Relaxed structures from a DFT study of an adlayer of atomic Br on Mo(110)

They can include metastable forms and reference structures, such as a clean host or a free molecule. Learned potentials proposed many of the starting structures, and made any amorphous part.

A slab (Br8Mo64), relaxed in rev-vdW-DF2 with the first 32 atoms held:
72
Lattice="10.9074 0 0 -3.6358 10.2836 0 0 0 22.5" pbc="T T F"
Mo 0 0 6
Mo 2.727 0 6
Mo 5.454 0 6
Mo 8.181 0 6
Mo -0.909 2.571 6
Mo 1.818 2.571 6
Mo 4.545 2.571 6
Mo 7.272 2.571 6
Mo -1.818 5.142 6
Mo 0.909 5.142 6
Mo 3.636 5.142 6
Mo 6.363 5.142 6
Mo -2.727 7.713 6
Mo 0 7.713 6
Mo 2.727 7.713 6
Mo 5.454 7.713 6
Mo 0.909 1.285 8.226
Mo 3.636 1.285 8.226
Mo 6.363 1.285 8.226
Mo 9.089 1.285 8.226
Mo 0 3.856 8.226
Mo 2.727 3.856 8.226
Mo 5.454 3.856 8.226
Mo 8.181 3.856 8.226
Mo -0.909 6.427 8.226
Mo 1.818 6.427 8.226
Mo 4.545 6.427 8.226
Mo 7.272 6.427 8.226
Mo -1.818 8.998 8.226
Mo 0.909 8.998 8.226
Mo 3.636 8.998 8.226
Mo 6.363 8.998 8.226
Mo 1.817 2.594 10.468
Mo 4.534 2.574 10.453
Mo 7.27 2.595 10.467
Mo 9.987 2.573 10.453
Mo 0.92 5.139 10.452
Mo 3.637 5.118 10.467
Mo 6.374 5.14 10.453
Mo 9.091 5.118 10.467
Mo -2.728 7.736 10.468
Mo -0.011 7.715 10.453
Mo 2.726 7.736 10.468
Mo 5.443 7.715 10.452
Mo -3.625 10.281 10.453
Mo -0.908 10.26 10.468
Mo 1.829 10.281 10.452
Mo 4.546 10.26 10.468
Mo 0.928 1.25 12.565
Mo 6.38 1.25 12.565
Mo 3.618 1.32 12.565
Mo 9.07 1.32 12.564
Mo 1.836 6.391 12.565
Mo 7.29 6.393 12.564
Mo -0.927 6.462 12.565
Mo 4.526 6.462 12.565
Mo 0 3.856 12.701
Mo 2.726 3.856 12.707
Mo 5.453 3.857 12.701
Mo 8.181 3.856 12.707
Mo -1.818 8.998 12.707
Mo 0.909 8.999 12.702
Mo 3.636 8.998 12.707
Mo 6.362 8.998 12.702
Br 4.037 2.766 14.772
Br 9.49 2.765 14.772
Br 1.417 4.945 14.773
Br 6.872 4.947 14.772
Br -0.509 7.909 14.772
Br 4.946 7.906 14.772
Br -3.127 10.088 14.773
Br 2.326 10.088 14.773

A slab (Br9Mo64), relaxed in rev-vdW-DF2 with the first 32 atoms held:
73
Lattice="10.9074 0 0 -3.6358 10.2836 0 0 0 22.5" pbc="T T F"
Mo 0 0 6
Mo 2.727 0 6
Mo 5.454 0 6
Mo 8.181 0 6
Mo -0.909 2.571 6
Mo 1.818 2.571 6
Mo 4.545 2.571 6
Mo 7.272 2.571 6
Mo -1.818 5.142 6
Mo 0.909 5.142 6
Mo 3.636 5.142 6
Mo 6.363 5.142 6
Mo -2.727 7.713 6
Mo 0 7.713 6
Mo 2.727 7.713 6
Mo 5.454 7.713 6
Mo 0.909 1.285 8.226
Mo 3.636 1.285 8.226
Mo 6.363 1.285 8.226
Mo 9.089 1.285 8.226
Mo 0 3.856 8.226
Mo 2.727 3.856 8.226
Mo 5.454 3.856 8.226
Mo 8.181 3.856 8.226
Mo -0.909 6.427 8.226
Mo 1.818 6.427 8.226
Mo 4.545 6.427 8.226
Mo 7.272 6.427 8.226
Mo -1.818 8.998 8.226
Mo 0.909 8.998 8.226
Mo 3.636 8.998 8.226
Mo 6.363 8.998 8.226
Mo -0.891 2.573 10.439
Mo 0.928 5.143 10.421
Mo 3.614 5.145 10.422
Mo 0.005 7.726 10.384
Mo 2.708 7.694 10.431
Mo 1.835 10.273 10.417
Mo 4.545 10.272 10.436
Mo 2.718 0.008 10.499
Mo 10.898 0.005 10.516
Mo 1.82 2.56 10.483
Mo 4.552 2.572 10.474
Mo 7.283 2.563 10.502
Mo 6.376 5.14 10.505
Mo -1.82 5.154 10.455
Mo 5.452 7.708 10.488
Mo 8.145 7.724 10.507
Mo 3.779 1.228 12.538
Mo -0.003 3.823 12.507
Mo 1.686 6.467 12.529
Mo 3.579 9.042 12.483
Mo 9.161 1.312 12.6
Mo 5.378 3.923 12.573
Mo -0.888 6.396 12.585
Mo -1.73 8.931 12.55
Mo 6.413 1.326 12.719
Mo 2.757 3.861 12.713
Mo 4.518 6.375 12.693
Mo 7.248 6.421 12.665
Mo 8.175 3.876 12.794
Mo 0.899 8.987 12.765
Mo 6.325 9.051 12.779
Mo 0.925 1.324 12.905
Br 4.303 10.238 14.687
Br 2.833 2.138 14.759
Br -0.626 2.583 14.767
Br 6.425 3.094 14.795
Br 2.671 5.658 14.75
Br 8.87 5.759 14.796
Br 5.831 7.092 14.836
Br -2.818 9.643 14.796
Br 0.885 8.979 15.25

A slab (Br9Mo64), relaxed in rev-vdW-DF2 with the first 32 atoms held:
73
Lattice="10.9074 0 0 -3.6358 10.2836 0 0 0 22.5" pbc="T T F"
Mo 0 0 6
Mo 2.727 0 6
Mo 5.454 0 6
Mo 8.181 0 6
Mo -0.909 2.571 6
Mo 1.818 2.571 6
Mo 4.545 2.571 6
Mo 7.272 2.571 6
Mo -1.818 5.142 6
Mo 0.909 5.142 6
Mo 3.636 5.142 6
Mo 6.363 5.142 6
Mo -2.727 7.713 6
Mo 0 7.713 6
Mo 2.727 7.713 6
Mo 5.454 7.713 6
Mo 0.909 1.285 8.226
Mo 3.636 1.285 8.226
Mo 6.363 1.285 8.226
Mo 9.089 1.285 8.226
Mo 0 3.856 8.226
Mo 2.727 3.856 8.226
Mo 5.454 3.856 8.226
Mo 8.181 3.856 8.226
Mo -0.909 6.427 8.226
Mo 1.818 6.427 8.226
Mo 4.545 6.427 8.226
Mo 7.272 6.427 8.226
Mo -1.818 8.998 8.226
Mo 0.909 8.998 8.226
Mo 3.636 8.998 8.226
Mo 6.363 8.998 8.226
Mo 2.707 0.006 10.44
Mo -0.896 2.554 10.44
Mo 4.532 2.587 10.44
Mo 0.929 5.136 10.44
Mo 0.012 0.017 10.462
Mo 1.818 2.571 10.542
Mo 7.272 2.571 10.454
Mo 3.624 5.125 10.462
Mo 6.369 5.147 10.458
Mo 9.07 5.155 10.472
Mo 0 7.713 10.455
Mo 2.73 7.721 10.458
Mo 5.454 7.713 10.457
Mo 8.177 7.705 10.458
Mo 1.837 10.27 10.471
Mo 4.538 10.278 10.458
Mo 6.307 1.311 12.527
Mo 8.236 3.83 12.527
Mo -0.866 6.383 12.527
Mo 4.568 6.46 12.539
Mo 0.866 9.042 12.527
Mo 6.34 8.966 12.539
Mo 0.874 1.236 12.671
Mo 9.075 1.244 12.663
Mo 3.682 1.253 12.672
Mo -0.046 3.889 12.672
Mo 2.762 3.906 12.671
Mo 5.468 3.898 12.663
Mo 1.852 6.455 12.663
Mo -1.853 8.971 12.663
Mo 7.225 6.461 12.935
Mo 3.683 8.965 12.935
Br 2.227 0.271 14.767
Br 7.399 0.679 14.787
Br -0.487 2.19 14.766
Br 4.123 2.952 14.767
Br 7.144 4.463 14.787
Br 1.409 4.871 14.767
Br -1.826 7.203 14.787
Br 5.454 7.713 14.773
Br 1.826 8.223 14.787

A slab (Br9Mo64), relaxed in rev-vdW-DF2 with the first 32 atoms held:
73
Lattice="10.9074 0 0 -3.6358 10.2836 0 0 0 22.5" pbc="T T F"
Mo 0 0 6
Mo 2.727 0 6
Mo 5.454 0 6
Mo 8.181 0 6
Mo -0.909 2.571 6
Mo 1.818 2.571 6
Mo 4.545 2.571 6
Mo 7.272 2.571 6
Mo -1.818 5.142 6
Mo 0.909 5.142 6
Mo 3.636 5.142 6
Mo 6.363 5.142 6
Mo -2.727 7.713 6
Mo 0 7.713 6
Mo 2.727 7.713 6
Mo 5.454 7.713 6
Mo 0.909 1.285 8.226
Mo 3.636 1.285 8.226
Mo 6.363 1.285 8.226
Mo 9.089 1.285 8.226
Mo 0 3.856 8.226
Mo 2.727 3.856 8.226
Mo 5.454 3.856 8.226
Mo 8.181 3.856 8.226
Mo -0.909 6.427 8.226
Mo 1.818 6.427 8.226
Mo 4.545 6.427 8.226
Mo 7.272 6.427 8.226
Mo -1.818 8.998 8.226
Mo 0.909 8.998 8.226
Mo 3.636 8.998 8.226
Mo 6.363 8.998 8.226
Mo 9.07 5.148 10.44
Mo -0.013 7.729 10.44
Mo 5.466 7.697 10.44
Mo -3.616 10.277 10.44
Mo 5.46 0.006 10.457
Mo 8.161 0.014 10.471
Mo -0.909 2.571 10.454
Mo 1.822 2.578 10.459
Mo 4.545 2.571 10.458
Mo 7.268 2.563 10.457
Mo 0.928 5.128 10.472
Mo 3.63 5.136 10.458
Mo 6.375 5.159 10.462
Mo -2.727 7.713 10.541
Mo 2.727 7.713 10.454
Mo -0.921 10.267 10.461
Mo 9.132 1.241 12.526
Mo 3.659 1.317 12.54
Mo 5.432 3.824 12.539
Mo -0.043 3.899 12.527
Mo 1.763 6.453 12.527
Mo 3.691 8.973 12.526
Mo 0.943 1.31 12.662
Mo 8.147 3.829 12.663
Mo -0.862 6.394 12.673
Mo 4.532 6.387 12.662
Mo 7.236 6.377 12.671
Mo -1.783 9.048 12.671
Mo 0.924 9.039 12.663
Mo 6.317 9.031 12.672
Mo 6.316 1.319 12.935
Mo 2.775 3.822 12.93
Br 8.173 2.06 14.785
Br 4.543 2.571 14.773
Br 0.918 3.08 14.785
Br 8.588 5.412 14.768
Br 2.854 5.821 14.787
Br 5.875 7.331 14.767
Br -0.421 8.094 14.766
Br 2.6 9.604 14.786
Br -3.134 10.013 14.768

A slab (Br9Mo64), relaxed in rev-vdW-DF2 with the first 32 atoms held:
73
Lattice="10.9074 0 0 -3.6358 10.2836 0 0 0 22.5" pbc="T T F"
Mo 0 0 6
Mo 2.727 0 6
Mo 5.454 0 6
Mo 8.181 0 6
Mo -0.909 2.571 6
Mo 1.818 2.571 6
Mo 4.545 2.571 6
Mo 7.272 2.571 6
Mo -1.818 5.142 6
Mo 0.909 5.142 6
Mo 3.636 5.142 6
Mo 6.363 5.142 6
Mo -2.727 7.713 6
Mo 0 7.713 6
Mo 2.727 7.713 6
Mo 5.454 7.713 6
Mo 0.909 1.285 8.226
Mo 3.636 1.285 8.226
Mo 6.363 1.285 8.226
Mo 9.089 1.285 8.226
Mo 0 3.856 8.226
Mo 2.727 3.856 8.226
Mo 5.454 3.856 8.226
Mo 8.181 3.856 8.226
Mo -0.909 6.427 8.226
Mo 1.818 6.427 8.226
Mo 4.545 6.427 8.226
Mo 7.272 6.427 8.226
Mo -1.818 8.998 8.226
Mo 0.909 8.998 8.226
Mo 3.636 8.998 8.226
Mo 6.363 8.998 8.226
Mo -0.908 2.594 10.423
Mo 1.831 2.586 10.431
Mo -1.806 5.114 10.421
Mo 0.909 5.142 10.4
Mo 3.624 5.17 10.421
Mo -0.013 7.697 10.432
Mo 2.726 7.69 10.423
Mo 2.726 0 10.491
Mo 5.437 0.006 10.489
Mo 8.181 0 10.457
Mo 4.563 2.546 10.521
Mo 7.263 2.572 10.489
Mo 6.363 5.141 10.484
Mo 5.462 7.711 10.49
Mo 8.162 7.737 10.522
Mo -3.62 10.278 10.489
Mo 9.045 1.281 12.505
Mo 5.365 3.94 12.55
Mo 7.361 6.343 12.549
Mo 3.68 9.002 12.505
Mo 0.887 1.26 12.584
Mo -0.01 3.819 12.57
Mo 2.667 3.871 12.59
Mo -0.848 6.412 12.591
Mo 1.829 6.465 12.57
Mo 0.933 9.024 12.584
Mo 3.58 1.342 12.701
Mo -1.761 8.942 12.7
Mo 8.192 3.864 12.771
Mo 4.535 6.42 12.77
Mo 6.406 1.265 12.901
Mo 6.32 9.016 12.905
Br 4.547 10.281 14.728
Br 4.761 0.143 14.788
Br 6.47 3.253 14.777
Br 6.257 7.029 14.777
Br -2.941 10.141 14.787
Br 2.751 2.854 14.929
Br -1.041 3.616 14.915
Br 2.86 6.668 14.915
Br -0.93 7.431 14.929

A slab (Br10Mo64), relaxed in rev-vdW-DF2 with the first 32 atoms held:
74
Lattice="10.9074 0 0 -3.6358 10.2836 0 0 0 22.5" pbc="T T F"
Mo 0 0 6
Mo 2.727 0 6
Mo 5.454 0 6
Mo 8.181 0 6
Mo -0.909 2.571 6
Mo 1.818 2.571 6
Mo 4.545 2.571 6
Mo 7.272 2.571 6
Mo -1.818 5.142 6
Mo 0.909 5.142 6
Mo 3.636 5.142 6
Mo 6.363 5.142 6
Mo -2.727 7.713 6
Mo 0 7.713 6
Mo 2.727 7.713 6
Mo 5.454 7.713 6
Mo 0.909 1.285 8.226
Mo 3.636 1.285 8.226
Mo 6.363 1.285 8.226
Mo 9.089 1.285 8.226
Mo 0 3.856 8.226
Mo 2.727 3.856 8.226
Mo 5.454 3.856 8.226
Mo 8.181 3.856 8.226
Mo -0.909 6.427 8.226
Mo 1.818 6.427 8.226
Mo 4.545 6.427 8.226
Mo 7.272 6.427 8.226
Mo -1.818 8.998 8.226
Mo 0.909 8.998 8.226
Mo 3.636 8.998 8.226
Mo 6.363 8.998 8.226
Mo 5.452 0.022 10.393
Mo 7.288 2.583 10.409
Mo 9.087 5.126 10.423
Mo 6.342 5.157 10.448
Mo -0.023 7.704 10.374
Mo -0.888 10.271 10.408
Mo -0.901 2.567 10.519
Mo 1.838 2.571 10.471
Mo 4.523 2.566 10.453
Mo 0.918 5.134 10.496
Mo 3.618 5.158 10.511
Mo -2.732 7.734 10.453
Mo 2.753 7.694 10.531
Mo 5.433 7.723 10.512
Mo -3.63 10.266 10.473
Mo 4.552 10.279 10.496
Mo 1.048 1.189 12.489
Mo 7.196 6.396 12.545
Mo 0.796 9.014 12.486
Mo 6.443 1.443 12.571
Mo 5.46 3.941 12.55
Mo 8.171 3.85 12.627
Mo -0.995 6.356 12.578
Mo 1.708 6.46 12.617
Mo 3.563 9.095 12.606
Mo 3.719 1.313 12.696
Mo 9.186 1.275 12.741
Mo 0.037 3.778 12.73
Mo -1.838 8.915 12.691
Mo 2.732 3.858 12.751
Mo 6.343 9.01 12.757
Mo 4.519 6.449 12.983
Br 1.849 10.253 14.539
Br 0.092 7.667 14.637
Br 0.061 1.897 14.718
Br -1.322 4.868 14.735
Br 7.706 2.167 14.776
Br 6.108 5.324 14.79
Br 2.733 5.618 14.829
Br 4.68 8.42 14.832
Br 3.343 2.433 15.019
Br -2.999 8.887 15.017

A slab (Br10Mo64), relaxed in rev-vdW-DF2 with the first 32 atoms held:
74
Lattice="10.9074 0 0 -3.6358 10.2836 0 0 0 22.5" pbc="T T F"
Mo 0 0 6
Mo 2.727 0 6
Mo 5.454 0 6
Mo 8.181 0 6
Mo -0.909 2.571 6
Mo 1.818 2.571 6
Mo 4.545 2.571 6
Mo 7.272 2.571 6
Mo -1.818 5.142 6
Mo 0.909 5.142 6
Mo 3.636 5.142 6
Mo 6.363 5.142 6
Mo -2.727 7.713 6
Mo 0 7.713 6
Mo 2.727 7.713 6
Mo 5.454 7.713 6
Mo 0.909 1.285 8.226
Mo 3.636 1.285 8.226
Mo 6.363 1.285 8.226
Mo 9.089 1.285 8.226
Mo 0 3.856 8.226
Mo 2.727 3.856 8.226
Mo 5.454 3.856 8.226
Mo 8.181 3.856 8.226
Mo -0.909 6.427 8.226
Mo 1.818 6.427 8.226
Mo 4.545 6.427 8.226
Mo 7.272 6.427 8.226
Mo -1.818 8.998 8.226
Mo 0.909 8.998 8.226
Mo 3.636 8.998 8.226
Mo 6.363 8.998 8.226
Mo 0.02 0.027 10.446
Mo 2.718 0.006 10.41
Mo 1.798 2.544 10.445
Mo -0.901 2.565 10.41
Mo 3.627 5.13 10.417
Mo 5.463 7.726 10.415
Mo 8.172 0.001 10.459
Mo 4.554 2.57 10.459
Mo 7.245 2.578 10.505
Mo 0.905 5.15 10.458
Mo 6.361 5.144 10.484
Mo 9.074 5.165 10.504
Mo -2.724 7.705 10.459
Mo 0.015 7.69 10.505
Mo 2.729 7.712 10.483
Mo 1.846 10.276 10.505
Mo 2.739 3.875 12.474
Mo 4.545 6.429 12.521
Mo 6.35 8.98 12.473
Mo 0.909 1.285 12.631
Mo 6.363 1.286 12.634
Mo 8.221 3.827 12.555
Mo -0.91 6.428 12.634
Mo 0.867 9.027 12.555
Mo 3.63 1.261 12.65
Mo 9.095 1.312 12.652
Mo -0.024 3.842 12.652
Mo -1.795 9.013 12.653
Mo 5.404 3.907 12.816
Mo 1.882 6.4 12.812
Mo 7.208 6.456 12.81
Mo 3.686 8.948 12.816
Br 3.562 5.038 14.709
Br 5.525 7.817 14.71
Br 2.206 0.367 14.768
Br 7.743 0.521 14.779
Br 4.981 2.052 14.778
Br -0.386 2.204 14.768
Br 7.205 4.546 14.83
Br 0.275 5.381 14.778
Br -2.095 7.475 14.778
Br 1.884 8.309 14.831

A slab (Br10Mo64), relaxed in rev-vdW-DF2 with the first 32 atoms held:
74
Lattice="10.9074 0 0 -3.6358 10.2836 0 0 0 22.5" pbc="T T F"
Mo 0 0 6
Mo 2.727 0 6
Mo 5.454 0 6
Mo 8.181 0 6
Mo -0.909 2.571 6
Mo 1.818 2.571 6
Mo 4.545 2.571 6
Mo 7.272 2.571 6
Mo -1.818 5.142 6
Mo 0.909 5.142 6
Mo 3.636 5.142 6
Mo 6.363 5.142 6
Mo -2.727 7.713 6
Mo 0 7.713 6
Mo 2.727 7.713 6
Mo 5.454 7.713 6
Mo 0.909 1.285 8.226
Mo 3.636 1.285 8.226
Mo 6.363 1.285 8.226
Mo 9.089 1.285 8.226
Mo 0 3.856 8.226
Mo 2.727 3.856 8.226
Mo 5.454 3.856 8.226
Mo 8.181 3.856 8.226
Mo -0.909 6.427 8.226
Mo 1.818 6.427 8.226
Mo 4.545 6.427 8.226
Mo 7.272 6.427 8.226
Mo -1.818 8.998 8.226
Mo 0.909 8.998 8.226
Mo 3.636 8.998 8.226
Mo 6.363 8.998 8.226
Mo 4.545 2.546 10.38
Mo 7.253 2.585 10.408
Mo 6.386 5.149 10.386
Mo -2.722 7.731 10.414
Mo 0.022 7.697 10.448
Mo -0.924 10.274 10.418
Mo 5.476 0.003 10.453
Mo 8.161 -0.001 10.473
Mo 10.9 0.006 10.519
Mo -0.915 2.59 10.473
Mo 1.809 2.576 10.496
Mo 0.93 5.13 10.511
Mo 9.093 5.12 10.453
Mo 3.609 5.161 10.53
Mo 2.744 7.696 10.512
Mo 5.446 7.719 10.496
Mo 8.951 1.384 12.49
Mo 5.526 3.785 12.481
Mo -0.834 6.461 12.549
Mo 0.902 8.916 12.548
Mo 3.583 1.161 12.576
Mo 2.798 3.762 12.612
Mo 4.659 6.39 12.609
Mo 7.382 6.535 12.573
Mo -1.816 8.992 12.624
Mo 6.286 1.246 12.697
Mo 0.821 1.294 12.734
Mo 8.186 3.944 12.698
Mo 6.323 9.081 12.737
Mo 0.007 3.856 12.752
Mo 3.646 8.987 12.755
Mo 1.847 6.407 12.984
Br 4.5 2.618 14.602
Br 6.316 5.162 14.572
Br 9.946 0.684 14.716
Br 2.299 0.387 14.752
Br 1.673 4.441 14.83
Br 3.647 7.219 14.831
Br 0.257 7.53 14.79
Br 7.663 7.987 14.764
Br 6.657 0.127 15.017
Br 9.368 3.965 15.019

A slab (Br10Mo64), relaxed in rev-vdW-DF2 with the first 32 atoms held:
74
Lattice="10.9074 0 0 -3.6358 10.2836 0 0 0 22.5" pbc="T T F"
Mo 0 0 6
Mo 2.727 0 6
Mo 5.454 0 6
Mo 8.181 0 6
Mo -0.909 2.571 6
Mo 1.818 2.571 6
Mo 4.545 2.571 6
Mo 7.272 2.571 6
Mo -1.818 5.142 6
Mo 0.909 5.142 6
Mo 3.636 5.142 6
Mo 6.363 5.142 6
Mo -2.727 7.713 6
Mo 0 7.713 6
Mo 2.727 7.713 6
Mo 5.454 7.713 6
Mo 0.909 1.285 8.226
Mo 3.636 1.285 8.226
Mo 6.363 1.285 8.226
Mo 9.089 1.285 8.226
Mo 0 3.856 8.226
Mo 2.727 3.856 8.226
Mo 5.454 3.856 8.226
Mo 8.181 3.856 8.226
Mo -0.909 6.427 8.226
Mo 1.818 6.427 8.226
Mo 4.545 6.427 8.226
Mo 7.272 6.427 8.226
Mo -1.818 8.998 8.226
Mo 0.909 8.998 8.226
Mo 3.636 8.998 8.226
Mo 6.363 8.998 8.226
Mo 5.462 0.013 10.416
Mo 7.291 2.598 10.445
Mo 9.99 2.577 10.41
Mo 6.371 5.136 10.41
Mo 9.07 5.114 10.445
Mo -0.01 7.699 10.415
Mo 1.846 2.564 10.505
Mo 4.536 2.572 10.459
Mo 0.918 5.141 10.459
Mo 3.609 5.149 10.505
Mo 2.725 7.714 10.483
Mo 5.438 7.736 10.505
Mo 8.176 7.721 10.459
Mo -3.62 10.26 10.505
Mo -0.907 10.283 10.484
Mo 4.549 10.276 10.458
Mo 6.35 1.267 12.472
Mo -0.896 6.445 12.474
Mo 0.908 8.998 12.519
Mo 0.867 1.315 12.554
Mo 2.726 3.857 12.634
Mo 8.181 3.857 12.631
Mo 4.587 6.398 12.554
Mo 6.362 8.999 12.634
Mo 9.114 1.3 12.652
Mo -0.006 3.829 12.652
Mo 5.46 3.884 12.653
Mo 7.247 6.412 12.653
Mo 3.686 1.235 12.816
Mo 1.768 6.477 12.812
Mo -1.754 8.968 12.814
Mo 3.572 9.029 12.814
Br 5.526 0.107 14.709
Br -0.075 7.61 14.709
Br 1.884 0.597 14.83
Br 9.478 2.939 14.768
Br 4.107 3.092 14.779
Br 1.344 4.624 14.779
Br 6.884 4.774 14.769
Br 3.568 7.117 14.829
Br 7.545 7.952 14.778
Br 5.179 10.045 14.779

A slab (Br12Mo64), relaxed in rev-vdW-DF2 with the first 32 atoms held:
76
Lattice="10.9074 0 0 -3.6358 10.2836 0 0 0 22.5" pbc="T T F"
Mo 0 0 6
Mo 2.727 0 6
Mo 5.454 0 6
Mo 8.181 0 6
Mo -0.909 2.571 6
Mo 1.818 2.571 6
Mo 4.545 2.571 6
Mo 7.272 2.571 6
Mo -1.818 5.142 6
Mo 0.909 5.142 6
Mo 3.636 5.142 6
Mo 6.363 5.142 6
Mo -2.727 7.713 6
Mo 0 7.713 6
Mo 2.727 7.713 6
Mo 5.454 7.713 6
Mo 0.909 1.285 8.226
Mo 3.636 1.285 8.226
Mo 6.363 1.285 8.226
Mo 9.089 1.285 8.226
Mo 0 3.856 8.226
Mo 2.727 3.856 8.226
Mo 5.454 3.856 8.226
Mo 8.181 3.856 8.226
Mo -0.909 6.427 8.226
Mo 1.818 6.427 8.226
Mo 4.545 6.427 8.226
Mo 7.272 6.427 8.226
Mo -1.818 8.998 8.226
Mo 0.909 8.998 8.226
Mo 3.636 8.998 8.226
Mo 6.363 8.998 8.226
Mo 5.454 0 10.354
Mo 7.271 2.571 10.354
Mo -1.818 5.142 10.355
Mo 0 7.713 10.354
Mo 2.716 0.007 10.468
Mo -0.898 2.563 10.468
Mo 4.534 2.578 10.468
Mo 0.92 5.134 10.468
Mo 6.352 5.149 10.468
Mo 2.737 7.705 10.468
Mo 8.17 7.72 10.469
Mo 4.555 10.276 10.467
Mo 0 0 10.56
Mo 1.818 2.57 10.561
Mo 3.636 5.141 10.561
Mo 5.454 7.712 10.561
Mo 6.363 1.285 12.426
Mo 8.181 3.857 12.427
Mo -0.908 6.428 12.428
Mo 0.908 8.997 12.427
Mo 0.909 1.285 12.669
Mo 2.727 3.855 12.669
Mo 4.545 6.427 12.669
Mo 6.361 8.999 12.669
Mo 3.695 1.243 12.769
Mo 9.029 1.325 12.767
Mo 5.514 3.813 12.768
Mo -0.06 3.898 12.767
Mo 7.331 6.382 12.768
Mo 1.758 6.47 12.765
Mo -1.757 8.956 12.766
Mo 3.577 9.04 12.768
Br 5.453 -0.001 14.596
Br 7.271 2.57 14.596
Br -1.818 5.142 14.596
Br 0 7.713 14.596
Br 2.181 0.385 14.821
Br -0.364 2.185 14.821
Br 4 2.957 14.822
Br 1.455 4.755 14.82
Br 5.817 5.527 14.822
Br 3.272 7.326 14.821
Br 7.634 8.1 14.819
Br 5.09 9.898 14.824

A slab (Br12Mo64), relaxed in rev-vdW-DF2 with the first 32 atoms held:
76
Lattice="10.9074 0 0 -3.6358 10.2836 0 0 0 22.5" pbc="T T F"
Mo 0 0 6
Mo 2.727 0 6
Mo 5.454 0 6
Mo 8.181 0 6
Mo -0.909 2.571 6
Mo 1.818 2.571 6
Mo 4.545 2.571 6
Mo 7.272 2.571 6
Mo -1.818 5.142 6
Mo 0.909 5.142 6
Mo 3.636 5.142 6
Mo 6.363 5.142 6
Mo -2.727 7.713 6
Mo 0 7.713 6
Mo 2.727 7.713 6
Mo 5.454 7.713 6
Mo 0.909 1.285 8.226
Mo 3.636 1.285 8.226
Mo 6.363 1.285 8.226
Mo 9.089 1.285 8.226
Mo 0 3.856 8.226
Mo 2.727 3.856 8.226
Mo 5.454 3.856 8.226
Mo 8.181 3.856 8.226
Mo -0.909 6.427 8.226
Mo 1.818 6.427 8.226
Mo 4.545 6.427 8.226
Mo 7.272 6.427 8.226
Mo -1.818 8.998 8.226
Mo 0.909 8.998 8.226
Mo 3.636 8.998 8.226
Mo 6.363 8.998 8.226
Mo 2.724 0.001 10.437
Mo 8.178 0.001 10.437
Mo -0.908 2.569 10.437
Mo 4.547 2.57 10.437
Mo 0.907 5.143 10.437
Mo 6.36 5.144 10.437
Mo -2.725 7.711 10.436
Mo 2.729 7.711 10.436
Mo 1.82 2.574 10.473
Mo 7.274 2.575 10.473
Mo 3.634 5.139 10.473
Mo 9.088 5.138 10.473
Mo 0.003 7.716 10.473
Mo 5.456 7.716 10.473
Mo 1.815 10.281 10.473
Mo 7.269 10.281 10.473
Mo 2.728 3.856 12.608
Mo 8.182 3.856 12.607
Mo 0.91 8.998 12.606
Mo 6.364 8.998 12.607
Mo 0.909 1.287 12.678
Mo 3.635 1.287 12.659
Mo 6.362 1.286 12.678
Mo 9.088 1.287 12.658
Mo -0.001 3.857 12.66
Mo 5.452 3.856 12.659
Mo -0.909 6.428 12.678
Mo 1.817 6.428 12.659
Mo 4.544 6.428 12.678
Mo 7.272 6.428 12.659
Mo -1.819 8.997 12.658
Mo 3.635 8.998 12.658
Br 3.975 2.974 14.645
Br 9.429 2.973 14.645
Br 1.478 4.739 14.643
Br 6.932 4.74 14.642
Br 2.157 8.116 14.644
Br 7.611 8.116 14.644
Br -0.34 9.881 14.642
Br 5.114 9.881 14.642
Br 0.909 1.286 15.33
Br 6.363 1.286 15.331
Br -0.909 6.428 15.331
Br 4.545 6.427 15.33

A slab (Br12Mo64), relaxed in rev-vdW-DF2 with the first 32 atoms held:
76
Lattice="10.9074 0 0 -3.6358 10.2836 0 0 0 22.5" pbc="T T F"
Mo 0 0 6
Mo 2.727 0 6
Mo 5.454 0 6
Mo 8.181 0 6
Mo -0.909 2.571 6
Mo 1.818 2.571 6
Mo 4.545 2.571 6
Mo 7.272 2.571 6
Mo -1.818 5.142 6
Mo 0.909 5.142 6
Mo 3.636 5.142 6
Mo 6.363 5.142 6
Mo -2.727 7.713 6
Mo 0 7.713 6
Mo 2.727 7.713 6
Mo 5.454 7.713 6
Mo 0.909 1.285 8.226
Mo 3.636 1.285 8.226
Mo 6.363 1.285 8.226
Mo 9.089 1.285 8.226
Mo 0 3.856 8.226
Mo 2.727 3.856 8.226
Mo 5.454 3.856 8.226
Mo 8.181 3.856 8.226
Mo -0.909 6.427 8.226
Mo 1.818 6.427 8.226
Mo 4.545 6.427 8.226
Mo 7.272 6.427 8.226
Mo -1.818 8.998 8.226
Mo 0.909 8.998 8.226
Mo 3.636 8.998 8.226
Mo 6.363 8.998 8.226
Mo 5.454 0.001 10.354
Mo 7.272 2.572 10.354
Mo -1.818 5.143 10.354
Mo 0 7.714 10.354
Mo 2.717 0.01 10.468
Mo -0.897 2.565 10.467
Mo 4.534 2.579 10.469
Mo 0.92 5.136 10.467
Mo 6.352 5.151 10.469
Mo 2.738 7.706 10.468
Mo 8.171 7.722 10.468
Mo 4.556 10.277 10.467
Mo 0.001 0.001 10.56
Mo 1.819 2.573 10.56
Mo 3.637 5.144 10.561
Mo 5.455 7.714 10.561
Mo 6.364 1.289 12.427
Mo 8.18 3.859 12.427
Mo -0.911 6.43 12.426
Mo 0.909 9.003 12.426
Mo 0.908 1.288 12.669
Mo 2.725 3.86 12.669
Mo 4.545 6.43 12.669
Mo 6.365 9 12.669
Mo 3.698 1.246 12.769
Mo 9.033 1.331 12.765
Mo 5.517 3.818 12.769
Mo -0.058 3.902 12.765
Mo 7.333 6.389 12.77
Mo 1.76 6.472 12.766
Mo -1.758 8.959 12.769
Mo 3.578 9.043 12.766
Br 5.453 0.003 14.595
Br 7.272 2.573 14.596
Br -1.818 5.144 14.595
Br -0.001 7.716 14.593
Br 2.181 0.39 14.822
Br -0.364 2.188 14.82
Br 3.999 2.961 14.821
Br 1.453 4.76 14.823
Br 5.817 5.531 14.823
Br 3.273 7.331 14.822
Br 7.635 8.102 14.824
Br 5.092 9.901 14.819
